Relaxed crystal structures

TiC (F-43m), relaxed in r2SCAN:
{"group": "F-43m", "cell": {"a": 4.718}, "sites": [["Ti", "4a", 0, 0, 0], ["C", "4c", 0.25, 0.25, 0.25]]}
